Relaxed structures from a DFT study of the reaction NMe2* → NMe* + CH3* (ligand's decomposition on a metal; following HNMe2 → NMe2* + H) on bare Mo(110)

They can include metastable forms and reference structures, such as a clean host or a free molecule. Learned potentials proposed many of the starting structures, and made any amorphous part.

A slab (C2H6Mo64N), relaxed in r2SCAN+rVV10 with the first 32 atoms held:
73
Lattice="10.8912 0 0 -3.6304 10.2683 0 0 0 22.5" pbc="T T F"
Mo 0.908 1.284 6
Mo 3.63 1.284 6
Mo 6.353 1.284 6
Mo 9.076 1.284 6
Mo 0 3.851 6
Mo 2.723 3.851 6
Mo 5.446 3.851 6
Mo 8.168 3.851 6
Mo -0.908 6.418 6
Mo 1.815 6.418 6
Mo 4.538 6.418 6
Mo 7.261 6.418 6
Mo -1.815 8.985 6
Mo 0.908 8.985 6
Mo 3.63 8.985 6
Mo 6.353 8.985 6
Mo 0 0 8.223
Mo 2.723 0 8.223
Mo 5.446 0 8.223
Mo 8.168 0 8.223
Mo -0.908 2.567 8.223
Mo 1.815 2.567 8.223
Mo 4.538 2.567 8.223
Mo 7.261 2.567 8.223
Mo -1.815 5.134 8.223
Mo 0.908 5.134 8.223
Mo 3.63 5.134 8.223
Mo 6.353 5.134 8.223
Mo -2.723 7.701 8.223
Mo 0 7.701 8.223
Mo 2.723 7.701 8.223
Mo 5.446 7.701 8.223
Mo 0.888 1.276 10.42
Mo 6.368 1.289 10.431
Mo -0.906 6.403 10.439
Mo 4.542 6.437 10.425
Mo 6.353 8.988 10.447
Mo 3.627 1.278 10.471
Mo 9.073 1.284 10.452
Mo 0.002 3.842 10.462
Mo 2.726 3.846 10.463
Mo 5.441 3.857 10.465
Mo 8.168 3.85 10.455
Mo 1.819 6.418 10.465
Mo 7.262 6.42 10.459
Mo -1.81 8.979 10.466
Mo 0.907 8.989 10.456
Mo 3.628 8.993 10.459
Mo 0.002 0.017 12.577
Mo 2.672 0.025 12.604
Mo 4.584 2.544 12.626
Mo -0.885 2.57 12.586
Mo 1.813 2.567 12.645
Mo 7.248 2.562 12.583
Mo -1.804 5.143 12.59
Mo 6.36 5.125 12.575
Mo 0.835 5.224 12.603
Mo 2.793 7.634 12.585
Mo 0.037 7.711 12.631
Mo 5.434 7.689 12.587
Mo 8.142 7.715 12.575
Mo 1.795 10.251 12.63
Mo 4.511 10.261 12.587
Mo 3.624 5.133 12.652
N 3.196 3.503 13.889
C 0.292 9.409 14.319
H 0.233 8.373 14.738
H 1.247 9.818 14.736
H -0.51 9.968 14.85
C 3.159 3.525 15.354
H 3.06 2.508 15.748
H 2.312 4.115 15.714
H 4.081 3.959 15.753

A slab (C2H6Mo64N), relaxed in r2SCAN+rVV10 with the first 32 atoms held:
73
Lattice="10.8912 0 0 -3.6304 10.2683 0 0 0 22.5" pbc="T T F"
Mo 0.908 1.284 6
Mo 3.63 1.284 6
Mo 6.353 1.284 6
Mo 9.076 1.284 6
Mo 0 3.851 6
Mo 2.723 3.851 6
Mo 5.446 3.851 6
Mo 8.168 3.851 6
Mo -0.908 6.418 6
Mo 1.815 6.418 6
Mo 4.538 6.418 6
Mo 7.261 6.418 6
Mo -1.815 8.985 6
Mo 0.908 8.985 6
Mo 3.63 8.985 6
Mo 6.353 8.985 6
Mo 0 0 8.223
Mo 2.723 0 8.223
Mo 5.446 0 8.223
Mo 8.168 0 8.223
Mo -0.908 2.567 8.223
Mo 1.815 2.567 8.223
Mo 4.538 2.567 8.223
Mo 7.261 2.567 8.223
Mo -1.815 5.134 8.223
Mo 0.908 5.134 8.223
Mo 3.63 5.134 8.223
Mo 6.353 5.134 8.223
Mo -2.723 7.701 8.223
Mo 0 7.701 8.223
Mo 2.723 7.701 8.223
Mo 5.446 7.701 8.223
Mo 0.889 1.276 10.421
Mo 6.368 1.289 10.431
Mo -0.906 6.402 10.438
Mo 4.542 6.437 10.425
Mo 6.353 8.988 10.449
Mo 3.628 1.278 10.472
Mo 9.073 1.284 10.452
Mo 0.002 3.842 10.463
Mo 2.726 3.846 10.463
Mo 5.44 3.857 10.466
Mo 8.168 3.85 10.456
Mo 1.819 6.419 10.465
Mo 7.263 6.42 10.459
Mo -1.81 8.978 10.465
Mo 0.907 8.989 10.456
Mo 3.628 8.994 10.459
Mo 0.001 0.016 12.578
Mo 2.67 0.024 12.604
Mo 4.582 2.544 12.623
Mo -0.888 2.568 12.585
Mo 1.81 2.563 12.647
Mo 7.248 2.561 12.582
Mo -1.802 5.142 12.591
Mo 6.36 5.126 12.575
Mo 0.836 5.222 12.603
Mo 2.794 7.635 12.584
Mo 0.037 7.709 12.631
Mo 5.434 7.69 12.587
Mo 8.144 7.713 12.575
Mo 1.794 10.251 12.629
Mo 4.509 10.261 12.588
Mo 3.627 5.136 12.653
N 3.185 3.515 13.881
C 0.293 9.407 14.319
H 0.233 8.371 14.738
H 1.25 9.815 14.734
H -0.506 9.968 14.85
C 3.15 3.522 15.347
H 2.299 2.944 15.72
H 4.069 3.083 15.748
H 3.065 4.543 15.731

A slab (C2H6Mo64N), relaxed in r2SCAN+rVV10 with the first 32 atoms held:
73
Lattice="10.8912 0 0 -3.6304 10.2683 0 0 0 22.5" pbc="T T F"
Mo 0.908 1.284 6
Mo 3.63 1.284 6
Mo 6.353 1.284 6
Mo 9.076 1.284 6
Mo 0 3.851 6
Mo 2.723 3.851 6
Mo 5.446 3.851 6
Mo 8.168 3.851 6
Mo -0.908 6.418 6
Mo 1.815 6.418 6
Mo 4.538 6.418 6
Mo 7.261 6.418 6
Mo -1.815 8.985 6
Mo 0.908 8.985 6
Mo 3.63 8.985 6
Mo 6.353 8.985 6
Mo 0 0 8.223
Mo 2.723 0 8.223
Mo 5.446 0 8.223
Mo 8.168 0 8.223
Mo -0.908 2.567 8.223
Mo 1.815 2.567 8.223
Mo 4.538 2.567 8.223
Mo 7.261 2.567 8.223
Mo -1.815 5.134 8.223
Mo 0.908 5.134 8.223
Mo 3.63 5.134 8.223
Mo 6.353 5.134 8.223
Mo -2.723 7.701 8.223
Mo 0 7.701 8.223
Mo 2.723 7.701 8.223
Mo 5.446 7.701 8.223
Mo 9.08 1.285 10.442
Mo -0.004 3.857 10.438
Mo 5.456 3.853 10.442
Mo 1.813 6.415 10.447
Mo 7.273 6.421 10.443
Mo -1.815 8.961 10.43
Mo 3.631 8.982 10.441
Mo 0.912 1.274 10.463
Mo 3.623 1.271 10.463
Mo 6.35 1.287 10.464
Mo 2.743 3.844 10.48
Mo 8.171 3.858 10.452
Mo -0.909 6.417 10.452
Mo 4.545 6.411 10.462
Mo 0.898 8.98 10.458
Mo 6.354 8.983 10.458
Mo 7.3 2.513 12.574
Mo -0.904 2.563 12.588
Mo 1.75 2.611 12.624
Mo 0.92 5.133 12.581
Mo 6.353 5.082 12.608
Mo 9.06 5.123 12.584
Mo 3.612 5.159 12.624
Mo -2.699 7.705 12.577
Mo -0.001 7.735 12.584
Mo 2.738 7.693 12.588
Mo 5.446 7.708 12.569
Mo 1.909 10.226 12.581
Mo -3.629 10.263 12.571
Mo 4.55 10.264 12.603
Mo 2.763 0.032 12.651
Mo 4.561 2.555 12.708
N 3.059 1.649 13.911
C 4.887 4.36 14.353
H 5.833 4.817 14.738
H 4.908 3.329 14.775
H 4.079 4.888 14.9
C 3.009 1.597 15.372
H 2.125 1.044 15.703
H 3.897 1.103 15.778
H 2.948 2.607 15.793

A slab (C2H6Mo64N), relaxed in r2SCAN+rVV10 with the first 32 atoms held:
73
Lattice="10.8912 0 0 -3.6304 10.2683 0 0 0 22.5" pbc="T T F"
Mo 0.908 1.284 6
Mo 3.63 1.284 6
Mo 6.353 1.284 6
Mo 9.076 1.284 6
Mo 0 3.851 6
Mo 2.723 3.851 6
Mo 5.446 3.851 6
Mo 8.168 3.851 6
Mo -0.908 6.418 6
Mo 1.815 6.418 6
Mo 4.538 6.418 6
Mo 7.261 6.418 6
Mo -1.815 8.985 6
Mo 0.908 8.985 6
Mo 3.63 8.985 6
Mo 6.353 8.985 6
Mo 0 0 8.223
Mo 2.723 0 8.223
Mo 5.446 0 8.223
Mo 8.168 0 8.223
Mo -0.908 2.567 8.223
Mo 1.815 2.567 8.223
Mo 4.538 2.567 8.223
Mo 7.261 2.567 8.223
Mo -1.815 5.134 8.223
Mo 0.908 5.134 8.223
Mo 3.63 5.134 8.223
Mo 6.353 5.134 8.223
Mo -2.723 7.701 8.223
Mo 0 7.701 8.223
Mo 2.723 7.701 8.223
Mo 5.446 7.701 8.223
Mo 0.884 1.249 10.413
Mo 9.066 1.281 10.45
Mo 2.729 3.851 10.441
Mo 4.563 6.446 10.413
Mo 3.632 8.993 10.445
Mo 3.619 1.289 10.474
Mo 6.329 1.299 10.472
Mo 0.004 3.844 10.459
Mo 8.165 3.849 10.46
Mo 5.438 3.873 10.459
Mo -0.892 6.409 10.467
Mo 1.83 6.413 10.459
Mo 7.271 6.418 10.461
Mo -1.824 8.975 10.45
Mo 0.902 8.991 10.468
Mo 6.354 8.983 10.45
Mo 0.017 0.01 12.579
Mo 2.717 0.04 12.63
Mo 8.159 0.008 12.583
Mo 1.71 2.533 12.604
Mo 7.234 2.574 12.575
Mo 9.977 2.567 12.592
Mo -1.79 5.127 12.583
Mo 0.954 5.107 12.642
Mo 6.344 5.126 12.591
Mo 3.678 5.189 12.615
Mo -2.717 7.712 12.59
Mo 0.038 7.666 12.574
Mo 2.72 7.709 12.58
Mo 5.443 7.697 12.569
Mo 1.822 10.264 12.615
Mo 4.455 2.588 12.694
N 2.688 3.862 13.843
C 4.255 0.78 14.374
H 3.279 0.391 14.761
H 4.343 1.804 14.803
H 5.027 0.192 14.91
C 2.607 3.902 15.312
H 1.822 4.594 15.632
H 2.368 2.913 15.716
H 3.554 4.239 15.742
